Relaxed point defects in Sr4Ti3O10 (I4/mmm)

Each is one defect in a periodic cell, named by the atoms that it adds and removes. Nearby atoms may have rearranged, and its site needn't be the most stable one. Unless it was free, the lattice is the bulk crystal's, which may come from another functional.

One interstitial Br atom (BrO50Sr20Ti15, net moment 1 μB), relaxed in r2SCAN with the lattice free:
86
Lattice="7.8461 3.9204 0.0143 3.9189 -7.8324 -0.0282 5.8905 17.5785 -14.2969" pbc="T T T"
O 11.782 13.623 -14.282
O 9.815 15.569 -14.279
O 11.767 17.532 -14.271
O 13.731 19.506 -14.254
Sr 11.799 11.709 -12.457
O 13.676 9.735 -12.378
O 9.821 9.801 -12.433
Sr 15.622 11.637 -12.437
Sr 7.778 11.696 -12.448
O 9.778 13.534 -12.356
O 5.934 13.553 -12.382
O 13.767 13.61 -12.37
Sr 7.862 15.531 -12.442
Sr 11.769 15.591 -12.396
Ti 9.775 9.704 -10.668
O 9.811 7.732 -10.579
O 7.839 5.776 -10.456
Ti 13.654 9.68 -10.461
O 11.786 13.591 -10.46
O 9.817 15.569 -10.5
Ti 9.776 5.83 -10.4
Ti 5.871 9.719 -10.411
O 7.871 9.68 -10.431
O 11.734 9.663 -10.393
O 5.869 11.639 -10.416
O 13.717 11.638 -10.414
O 7.866 13.591 -10.352
Ti 9.818 13.579 -10.443
O 9.819 11.619 -10.314
Sr 7.852 3.844 -8.641
Sr 7.575 7.554 -8.606
Sr 11.991 7.623 -8.621
Sr 7.739 11.689 -8.554
O 13.865 6.046 -8.474
Sr 11.78 11.74 -8.542
O 5.882 5.711 -8.418
O 9.774 5.79 -8.449
O 5.869 9.679 -8.411
Br 9.75 9.301 -8.055
O 9.754 11.94 -7.326
O 7.889 3.925 -5.959
O 11.428 3.913 -5.854
O 7.666 7.714 -5.91
O 11.864 7.748 -5.92
Sr 9.818 1.921 -5.836
Sr 5.908 1.957 -5.82
Sr 5.852 5.819 -5.801
Sr 9.783 5.924 -5.849
O 4.209 7.756 -5.819
Sr 9.845 9.958 -5.427
Ti 7.852 3.926 -4.05
Ti 7.909 0.043 -3.991
O 5.868 0.072 -4.003
O 11.753 1.941 -3.975
O 7.881 1.951 -3.996
Ti 3.936 3.896 -4.027
Ti 11.679 3.952 -4.023
Ti 7.825 7.819 -4.021
O 9.796 7.822 -4.023
O 3.874 1.941 -3.921
O 5.887 3.892 -3.937
O 3.922 5.845 -3.888
O 7.837 5.847 -3.913
O 9.832 -0.009 -3.77
O 9.756 3.918 -3.796
O 4.021 -3.917 -1.988
Sr 9.763 -1.975 -2.003
O 3.951 -0.069 -1.965
O 7.786 0.013 -1.964
Sr 5.849 1.918 -2.01
Sr 9.814 1.94 -1.982
Sr 1.955 1.975 -1.998
O 7.78 3.83 -1.983
O 3.892 3.862 -1.972
Sr 5.88 -1.963 -1.947
Ti 7.813 3.898 -0.153
O 3.924 -5.922 -0.117
Ti 3.908 -3.95 -0.109
Ti 7.828 -3.932 -0.075
O 7.847 -2.002 -0.066
O 1.949 -0.054 -0.064
Ti 3.883 -0.026 -0.078
O 9.816 -0.035 -0.069
O 9.801 -3.958 -0.038
Ti 7.809 -0.003 -0.032
O 3.917 1.908 -0.028
